Relaxed surfaces of CrSc2F9 (P-3m1)

Miller indices refer to the conventional cell with roughly a = 5.6 Å, c = 6.8 Å. A slab's termination, or an adsorbate's site, needn't be the most stable one. Unless it was free, the lattice is the bulk crystal's, which may come from another functional.

A (01-11) slab (6 Cr, 54 F and 12 Sc atoms), relaxed in r2SCAN:
72
Lattice="8.8379 0 0 3.5317 10.6009 0 0 0 26.7548" pbc="T T F"
F 3.592 1.846 7.519
F 5.121 7.062 7.528
F 12.298 10.497 7.497
F 8.86 4.441 9.112
F 6.198 5.303 9.243
F 9.73 7.056 9.151
F 7.067 7.905 9.209
F 4.422 0.018 9.336
Cr 3.555 1.777 9.283
F 7.956 1.829 9.348
Cr 5.311 7.055 9.284
Sc 3.61 10.562 9.317
F 1.859 0.933 9.408
F 5.307 2.668 9.411
F 2.673 3.542 9.396
F 3.554 6.174 9.509
F 10.555 9.664 9.486
Sc 7.064 3.55 9.57
Sc 1.798 5.294 9.554
F 4.485 8.746 9.567
Sc 8.786 8.841 9.558
F 3.566 1.747 11.267
F 5.512 6.983 11.265
F 8.799 0.103 11.481
F 7.296 3.651 11.486
F 10.303 5.333 11.477
F 8.778 8.646 11.48
F 3.449 6.15 13.106
Sc 3.505 1.775 13.213
F 2.608 3.604 13.21
Sc 5.272 7.078 13.204
F 4.387 8.875 13.25
F 5.328 2.653 13.251
F 1.728 0.866 13.381
Cr 1.774 5.298 13.377
F 6.193 5.298 13.377
F 10.659 9.729 13.373
Cr 3.54 10.598 13.377
F 7.959 10.598 13.377
F 7.999 1.72 13.505
F 9.779 6.991 13.545
F 7.059 7.942 13.503
Sc 8.882 8.82 13.541
Sc 7.115 3.517 13.551
F 8.937 4.445 13.648
F 3.609 1.95 15.275
F 2.084 5.262 15.277
F 5.091 6.945 15.268
F 3.588 10.492 15.274
F 6.874 3.612 15.49
F 8.821 8.849 15.488
Sc 3.601 1.754 17.197
F 7.902 1.85 17.187
F 8.832 4.421 17.246
Sc 10.589 5.301 17.201
Sc 5.323 7.046 17.184
F 1.831 0.931 17.269
F 7.08 7.927 17.344
F 10.528 9.662 17.347
Sc 8.777 0.033 17.438
F 9.714 7.053 17.358
F 4.431 8.767 17.407
F 7.965 10.577 17.419
F 5.319 2.691 17.546
Cr 7.076 3.541 17.471
F 6.188 5.292 17.512
Cr 8.832 8.818 17.472
F 2.657 3.539 17.604
F 3.527 6.154 17.642
F 7.266 3.533 19.227
F 8.795 8.749 19.236
F 0.089 0.099 19.257

A (10-12) slab (4 Cr, 36 F and 8 Sc atoms), relaxed in r2SCAN with the first 18 atoms held:
48
Lattice="5.5869 0 0 0 11.8548 0 0 0 26.1908" pbc="T T F"
Sc 0 0.034 11.741
F 0 2.051 11.709
Cr 0 3.956 11.698
F 0 5.861 11.687
Sc 0 7.877 11.655
F 0 9.883 11.698
F 1.352 3.949 13.04
F 4.235 3.949 13.04
F 1.397 7.909 13.095
F 4.19 7.909 13.095
F 1.441 0.013 13.151
F 4.145 0.013 13.151
Cr 2.793 0.006 14.493
F 2.793 1.911 14.482
Sc 2.793 3.928 14.45
F 2.793 5.934 14.493
Sc 2.793 7.94 14.536
F 2.793 9.956 14.504
F 2.814 0.026 7.071
F 3.497 3.925 7.273
F 1.553 7.982 7.667
Sc 2.791 11.828 8.89
Sc 2.841 3.983 8.972
F 2.749 6.009 8.962
Cr 2.736 7.914 8.971
F 2.972 9.801 8.967
F 2.616 1.985 9.07
F 4.333 7.834 10.108
F 4.276 0.087 10.222
F 1.302 11.75 10.22
F 1.26 4.003 10.284
F 4.252 3.951 10.348
F 1.613 7.951 10.436
F 1.461 0.011 15.845
F 4.407 7.865 15.753
F 4.055 11.815 15.906
F 1.486 3.877 15.972
F 4.099 4.066 15.967
F 1.54 7.983 16.083
F 5.414 1.977 17.118
F 0.18 6.016 17.225
Cr 5.53 7.903 17.219
F 5.543 9.808 17.227
Sc 0.046 11.834 17.218
Sc 5.585 3.989 17.301
F 4.345 7.835 18.522
F 0.689 0.037 18.922
F 0.009 3.936 19.12

A (10-10) slab (4 Cr, 36 F and 8 Sc atoms), relaxed in r2SCAN:
48
Lattice="5.5869 0 0 0 6.848 0 0 0 34.2535" pbc="T T F"
F 2.508 4.412 6.856
Sc 2.792 4.883 8.577
F 5.497 1.454 8.65
F 4.482 5.797 8.903
F 1.512 6.191 9.235
F 2.705 3.399 9.851
Cr 5.52 0.236 9.952
F 3.902 0.928 10.708
F 1.051 1.335 11.04
F 5.527 5.757 11.415
Sc 2.725 2.29 11.589
F 4.316 3.365 12.183
F 1.558 3.7 12.415
Sc 5.533 4.696 13.102
F 2.761 1.221 13.276
F 3.924 5.689 13.832
F 1.218 5.973 14.025
F 5.535 3.44 14.695
Cr 2.738 0.025 14.756
F 4.256 0.94 15.466
F 1.552 1.218 15.658
Sc 5.531 2.253 16.32
F 2.726 5.708 16.253
F 3.965 3.293 17.03
F 1.172 3.559 17.231
Sc 2.738 4.598 17.941
F 5.519 1.143 18.008
F 4.345 5.633 18.604
F 1.462 5.911 18.796
Cr 5.532 6.826 19.505
F 2.741 3.41 19.566
F 4.011 0.878 20.237
F 1.13 1.161 20.43
F 5.555 5.629 20.985
Sc 2.739 2.154 21.159
F 4.351 3.151 21.846
F 1.522 3.486 22.078
Sc 5.518 4.561 22.672
F 2.733 1.095 22.848
F 3.845 5.517 23.222
F 1.108 5.923 23.552
Cr 2.726 6.615 24.31
F 5.498 3.451 24.409
F 4.304 0.66 25.028
F 1.687 1.052 25.36
F 2.703 5.395 25.61
Sc 5.584 1.968 25.684
F 5.299 2.439 27.405

A (11-20) slab (4 Cr, 36 F and 8 Sc atoms), relaxed in r2SCAN with the first 18 atoms held:
48
Lattice="6.848 0 0 0 9.6768 0 0 0 26.1632" pbc="T T F"
F 3.424 0 11.685
Sc 2.23 1.613 11.685
F 1.092 3.277 11.685
Cr 0 4.838 11.685
F 5.756 6.4 11.685
Sc 4.618 8.064 11.685
F 5.756 4.058 13.037
F 1.092 5.619 13.037
F 1.092 0.781 13.126
F 3.424 2.419 13.082
F 3.424 7.258 13.082
F 5.756 8.896 13.126
Cr 0 0 14.478
F 5.756 1.561 14.478
Sc 4.618 3.226 14.478
F 3.424 4.838 14.478
Sc 2.23 6.451 14.478
F 1.092 8.116 14.478
F 2.327 6.376 7.112
F 4.892 3.551 7.182
F 0.993 0.729 7.644
F 5.652 1.477 8.95
Sc 4.594 3.214 8.941
Sc 2.233 6.444 8.927
F 1.029 8.085 8.928
Cr 0.058 0.044 8.968
F 3.372 4.798 9.187
F 3.213 2.241 10.068
F 3.481 7.355 10.181
F 5.691 8.819 10.193
F 5.779 4.016 10.335
F 0.987 5.593 10.257
F 0.946 0.7 10.445
F 0.945 5.535 15.715
F 5.778 8.854 15.828
F 0.987 0.755 15.906
F 3.479 2.516 15.981
F 5.689 3.98 15.972
F 3.212 7.079 16.097
F 3.371 9.636 16.977
Sc 2.233 1.606 17.236
F 1.028 3.246 17.236
Cr 0.058 4.883 17.194
F 5.653 6.315 17.211
Sc 4.593 8.052 17.222
F 0.999 5.572 18.513
F 4.891 8.387 18.981
F 2.33 1.54 19.051
